Relaxed structures: R-3m SrSn2As2(0001) on Fm-3m TiN(100)

5 cells of SrSn2As2(0001) on 9 of TiN(100), with [1-210] along [001]; the film is strained by +4.0% and +0.1% in the plane and −2.0% along its normal. The learned potential PET-MAD placed the film on the substrate, for up to three pairs of terminations. DFT then relaxed up to 6 Å on each side of the interface, with the rest of the substrate held and the rest of the film rigid, and the same atoms of each slab alone.

The interface (20 As, 54 N, 20 Sn, 10 Sr and 54 Ti atoms), relaxed in r2SCAN+rVV10:
158
Lattice="2.9929 2.9929 0 -14.9645 11.9716 0 0 0 43.2" pbc="T T F"
N 0.001 0 7.258
N -2.991 2.993 7.258
N 0.001 2.993 7.258
N -5.984 5.985 7.258
N -2.991 5.985 7.258
N -8.977 8.978 7.258
N -5.984 8.978 7.258
N -11.97 11.971 7.258
N -8.977 11.971 7.258
Ti -1.496 1.494 7.44
Ti 1.497 1.494 7.44
Ti -4.489 4.487 7.44
Ti -1.496 4.487 7.44
Ti -7.482 7.48 7.44
Ti -4.489 7.48 7.44
Ti -10.475 10.473 7.44
Ti -7.482 10.473 7.44
Ti -10.475 13.466 7.44
N -1.497 1.495 9.421
N 1.496 1.495 9.421
Ti -2.995 2.991 9.441
Ti -0.002 2.991 9.441
Ti 2.991 2.991 9.441
N -4.49 4.488 9.421
N -1.497 4.488 9.421
Ti -5.988 5.984 9.441
Ti -2.995 5.984 9.441
N -7.482 7.481 9.421
N -4.49 7.481 9.421
Ti -8.981 8.977 9.441
Ti -5.988 8.977 9.441
N -10.475 10.473 9.421
N -7.482 10.473 9.421
Ti -11.974 11.97 9.441
Ti -8.981 11.97 9.441
N -10.475 13.466 9.421
Ti -1.499 1.496 11.521
Ti 1.494 1.496 11.521
Ti -4.492 4.489 11.521
Ti -1.499 4.489 11.521
Ti -7.485 7.482 11.521
Ti -4.492 7.482 11.521
Ti -10.478 10.475 11.521
Ti -7.485 10.475 11.521
Ti -10.478 13.468 11.521
N -2.993 2.992 11.551
N 0 2.992 11.551
N 2.992 2.992 11.551
N -5.986 5.984 11.551
N -2.993 5.984 11.551
N -8.979 8.977 11.551
N -5.986 8.977 11.551
N -11.972 11.97 11.551
N -8.979 11.97 11.551
N -1.5 1.497 13.63
N 1.494 1.497 13.617
N -4.492 4.489 13.633
N -1.499 4.49 13.637
N -7.483 7.481 13.618
N -4.492 7.483 13.619
N -10.479 10.476 13.628
N -7.485 10.475 13.627
N -10.479 13.469 13.623
Ti -2.996 2.994 13.681
Ti 0 2.991 13.675
Ti 2.991 2.993 13.667
Ti -5.988 5.986 13.668
Ti -2.999 5.989 13.677
Ti -8.979 8.976 13.671
Ti -5.986 8.977 13.664
Ti -11.976 11.973 13.667
Ti -8.985 11.974 13.671
Ti 1.487 1.503 15.725
Ti -7.501 7.498 15.723
Ti -4.484 7.475 15.727
Ti -7.505 10.495 15.749
Ti -10.464 13.453 15.736
Ti -1.514 1.511 15.752
N -2.996 2.994 15.796
N -0.008 2.999 15.796
N 2.99 2.992 15.769
Ti -4.476 4.474 15.763
Ti -1.504 4.495 15.773
N -5.99 5.988 15.77
N -2.992 5.983 15.79
N -8.984 8.981 15.786
N -5.994 8.984 15.768
Ti -10.459 10.456 15.755
N -11.969 11.966 15.775
N -8.981 11.971 15.777
Ti -5.991 8.981 17.739
Ti -11.97 14.96 17.743
Ti -2.987 2.986 17.85
Ti 0.015 2.976 17.809
Ti -6.004 6.002 17.75
Ti -3.022 6.012 17.826
N -4.521 7.512 17.847
Ti -8.968 8.965 17.826
Ti -11.978 11.975 17.762
Ti -8.988 11.978 17.83
N -13.451 13.447 17.83
N -1.488 1.485 17.896
N -4.506 4.504 17.897
N -1.503 4.494 17.91
N -7.473 7.471 17.856
N -10.485 10.482 17.881
N -7.483 10.473 17.894
N -10.49 13.479 17.886
Sn -3.803 6.8 20.72
Sn 1.097 1.926 20.775
Sn -8.366 8.381 20.798
Sn -9.309 12.31 20.753
Sn -2.828 2.838 20.878
As -6.376 6.381 21.76
As -11.861 11.861 21.786
As -1.142 1.172 22.238
As -2.183 5.179 22.243
As -7.652 10.653 22.22
Sr -11.242 14.245 23.934
Sr -4.675 4.683 24.039
Sr -5.827 8.83 23.955
Sr -10.084 10.095 24.048
Sr -0.469 3.482 24.163
As 1.307 1.698 25.951
As -2.883 2.895 25.951
As -4.08 7.085 25.951
As -8.27 8.282 25.951
As -9.467 12.473 25.951
Sn -1.079 1.09 27.271
Sn -2.277 5.281 27.271
Sn -6.467 6.478 27.271
Sn -7.664 10.668 27.271
Sn -11.854 11.865 27.271
Sn -0.503 3.508 29.463
Sn -4.693 4.705 29.463
Sn -5.89 8.895 29.463
Sn -10.08 10.092 29.463
Sn -11.277 14.282 29.463
As 1.301 1.705 30.788
As -2.889 2.902 30.788
As -4.086 7.092 30.788
As -8.276 8.29 30.788
As -9.474 12.48 30.788
Sr -1.107 1.122 32.722
Sr -2.304 5.312 32.722
Sr -6.495 6.509 32.722
Sr -7.692 10.699 32.722
Sr -11.882 11.896 32.722
As -0.519 3.526 34.622
As -4.709 4.723 34.622
As -5.906 8.914 34.622
As -10.096 10.111 34.622
As -11.294 14.301 34.622
Sn 1.274 1.732 35.977
Sn -2.917 2.929 35.977
Sn -4.114 7.119 35.977
Sn -8.304 8.316 35.977
Sn -9.501 12.506 35.977

The strained slab of R-3m SrSn2As2(0001) alone (20 As, 20 Sn and 10 Sr atoms), relaxed in r2SCAN+rVV10:
50
Lattice="2.9929 2.9929 0 -14.9645 11.9716 0 0 0 28.8" pbc="T T F"
Sn 1.322 1.678 6.732
Sn -2.868 2.875 6.732
Sn -4.065 7.065 6.732
Sn -8.255 8.262 6.732
Sn -9.452 12.452 6.732
As -1.072 1.079 8.101
As -2.269 5.269 8.101
As -6.459 6.466 8.101
As -7.656 10.656 8.101
As -11.846 11.854 8.101
Sr -0.49 3.491 10.035
Sr -4.68 4.688 10.035
Sr -5.877 8.878 10.035
Sr -10.067 10.075 10.035
Sr -11.264 14.265 10.035
As 1.294 1.707 11.981
As -2.896 2.904 11.981
As -4.093 7.094 11.981
As -8.283 8.291 11.981
As -9.48 12.481 11.981
Sn -1.093 1.099 13.302
Sn -2.29 5.289 13.302
Sn -6.48 6.487 13.302
Sn -7.677 10.677 13.302
Sn -11.867 11.874 13.302
Sn -0.516 3.517 15.493
Sn -4.706 4.714 15.493
Sn -5.903 8.904 15.493
Sn -10.093 10.101 15.493
Sn -11.29 14.291 15.493
As 1.288 1.714 16.818
As -2.902 2.911 16.818
As -4.099 7.101 16.818
As -8.289 8.298 16.818
As -9.487 12.489 16.818
Sr -1.12 1.131 18.752
Sr -2.317 5.321 18.752
Sr -6.508 6.518 18.752
Sr -7.705 10.708 18.752
Sr -11.895 11.905 18.752
As -0.532 3.535 20.652
As -4.722 4.732 20.652
As -5.919 8.922 20.652
As -10.11 10.12 20.652
As -11.307 14.31 20.652
Sn 1.261 1.741 22.007
Sn -2.929 2.938 22.007
Sn -4.127 7.128 22.007
Sn -8.317 8.325 22.007
Sn -9.514 12.515 22.007
